Relaxed surfaces of SbBiS2Se2 (Cmc21)

Miller indices refer to the conventional cell with roughly a = 4.0 Å, b = 16.3 Å, c = 9.3 Å. A slab's termination, or an adsorbate's site, needn't be the most stable one. Unless it was free, the lattice is the bulk crystal's, which may come from another functional.

A (001) slab (4 Bi, 8 S, 4 Sb and 8 Se atoms), relaxed in r2SCAN+rVV10 with the first 12 atoms held:
24
Lattice="4.0383 0 0 2.0191 8.1146 0 0 0 31.6034" pbc="T T F"
S 2.019 5.447 12.006
Bi 4.038 7.339 12.519
Se 4.038 2.878 12.88
Se 4.038 0.797 14.002
Sb 2.019 4.405 14.257
S 4.038 6.195 14.822
S 4.038 2.667 16.782
Bi 2.019 0.775 17.295
Se 2.019 5.236 17.656
Se 2.019 7.317 18.778
Sb 4.038 3.71 19.032
S 2.019 1.919 19.598
S 4.031 2.782 7.138
Bi 2.014 0.959 7.865
Se 2.004 5.534 7.927
Sb 4.026 3.972 9.307
Se 2.016 7.467 9.312
S 2.009 2.214 10.045
S 2.004 5.503 21.589
Bi 4.02 7.417 22.269
Se 4.032 2.83 22.395
Se 4.018 0.863 23.722
Sb 2.008 4.372 23.757
S 4.024 6.105 24.457

A (130) slab (8 Bi, 16 S, 8 Sb and 16 Se atoms), relaxed in r2SCAN+rVV10 with the first 20 atoms held:
48
Lattice="9.5517 0 0 0 10.1262 0 0 0 26.4647" pbc="T T F"
Sb 3.3 0.094 11.013
Bi 1.563 6.66 11.151
Se 6.699 9.553 11.511
S 5.825 2.694 11.592
S 1.05 9.384 11.637
Se 1.924 2.525 11.718
Bi 6.339 5.418 12.078
Sb 8.076 1.858 12.216
S 8.641 4.501 12.763
Se 7.822 7.886 12.755
Se 3.046 6.608 13.709
S 3.865 9.993 13.702
Sb 3.3 2.51 14.249
Bi 1.563 9.076 14.387
Se 6.699 1.843 14.747
S 5.825 5.11 14.828
S 1.05 1.674 14.873
Se 1.924 4.941 14.954
Bi 6.339 7.834 15.314
Sb 8.076 4.274 15.452
Se 3.332 1.828 7.377
S 4.076 5.205 7.383
Bi 1.912 4.077 8.037
Sb 3.564 7.608 8.034
S 6.045 0.3 8.179
Se 6.795 7.21 8.264
Se 2.053 0.207 8.516
S 1.218 6.972 8.473
Bi 6.315 2.805 8.944
Sb 8.009 9.415 9.159
Se 7.815 5.525 9.564
S 8.687 2.16 9.67
Se 3.088 4.173 10.525
S 3.96 7.525 10.549
Se 7.864 0.195 15.94
S 8.736 6.969 15.916
S 3.911 2.207 16.795
Se 3.04 8.969 16.901
Sb 3.233 5.079 17.306
Bi 1.54 1.562 17.521
Se 6.829 4.161 17.949
S 5.993 7.522 17.992
Se 2.019 7.284 18.201
S 1.269 4.068 18.286
Bi 6.688 0.291 18.428
Sb 8.34 6.886 18.431
Se 8.108 2.54 19.087
S 8.851 9.289 19.082

A (132) slab (8 Bi, 16 S, 8 Sb and 16 Se atoms), relaxed in r2SCAN+rVV10 with the first 17 atoms held:
48
Lattice="10.1262 0 0 4.8313 11.5379 0 0 0 25.1231" pbc="T T F"
Se 12.433 8.534 10.581
S 7.38 10.844 10.634
Bi 7.124 2.264 10.677
Sb 4.737 10.069 10.77
Sb 10.684 3.626 11.765
Se 4.656 3.113 12.07
S 8.041 3.787 12.535
Bi 5.881 6.738 12.588
S 7.432 0.297 12.665
S 3.157 6.041 12.703
Se 8.35 8.346 12.859
Se 0.573 1.066 13.088
Se 10.017 6.719 13.26
S 4.964 9.029 13.313
Bi 4.708 0.449 13.356
Sb 12.448 8.254 13.449
Sb 8.268 1.81 14.444
S 2.045 3.973 7.195
S 8.072 9.509 7.354
Se 8.356 0.58 7.527
Se 5.446 4.579 7.624
Bi 10.944 10.536 7.558
S 4.833 1.087 8.047
Se 4.467 10.256 7.957
Sb 2.479 0.123 8.193
Bi 9.694 4.042 8.157
Sb 3.256 5.104 8.937
Se 6.971 4.914 9.396
S 9.903 2.116 9.95
Bi 8.227 8.443 9.883
S 10.382 5.628 9.975
S 5.577 7.893 9.97
Se 10.781 10.174 10.271
Se 3.022 2.829 10.394
Se 2.264 1.437 14.683
Bi 3.313 5.106 15.221
S 5.57 2.014 15.256
S 9.782 10.078 15.341
Se 6.037 6.608 15.473
S 10.921 4.253 15.576
Se 13.25 10.94 15.766
Se 7.609 4.901 15.926
Sb 9.809 6.365 15.905
S 12.702 7.392 15.918
Bi 6.761 10.714 16.266
Sb 5.64 0.147 17.013
Se 9.855 0.134 17.492
S 3.334 0.401 17.956

A (131) slab (8 Bi, 16 S, 8 Sb and 16 Se atoms), relaxed in r2SCAN+rVV10 with the first 21 atoms held:
48
Lattice="10.1262 0 0 2.4157 10.085 0 0 0 25.6672" pbc="T T F"
Se 2.988 4.821 10.498
Bi 7.124 4.297 10.92
Se 5.934 0.655 11.409
Sb 10.684 5.899 11.608
Bi 5.881 9.118 11.574
S 2.549 1.433 11.665
S 3.157 8.476 11.87
Sb 10.032 0.723 12.001
Se 4.656 5.485 12.038
Se 10.017 9.278 12.227
S 8.041 6.258 12.307
S 7.432 2.929 13.36
Se 10.699 3.782 13.563
Bi 4.708 3.259 13.985
Se 5.934 9.702 14.474
Bi 3.466 8.08 14.639
S 0.133 0.395 14.73
Sb 8.268 4.86 14.673
S 10.868 7.437 14.935
Se 2.24 4.446 15.103
Sb 10.032 9.769 15.066
S 2.028 5.023 7.099
Se 5.403 5.706 7.393
Bi 9.681 5.275 8.03
Se 8.312 1.823 8.405
Sb 3.207 6.615 8.477
Bi 6.035 0.25 8.697
S 4.882 2.488 8.759
S 5.589 9.49 8.844
Se 6.962 6.474 8.992
Sb 2.47 1.723 9.107
Se 9.869 0.242 9.225
S 10.35 7.285 9.366
S 9.892 3.932 10.31
Se 7.552 8.196 15.275
S 5.553 5.281 15.374
S 5.038 1.973 16.377
Se 8.37 2.844 16.576
Bi 2.081 2.46 17.042
Se 3.612 8.669 17.489
Sb 5.634 4.039 17.604
Bi 11 7.1 17.595
S 10.277 9.534 17.667
Sb 7.442 8.638 17.902
Se 9.979 3.599 18.121
S 8.485 6.48 18.146
S 3.248 4.26 18.395
Se 5.234 7.205 18.39
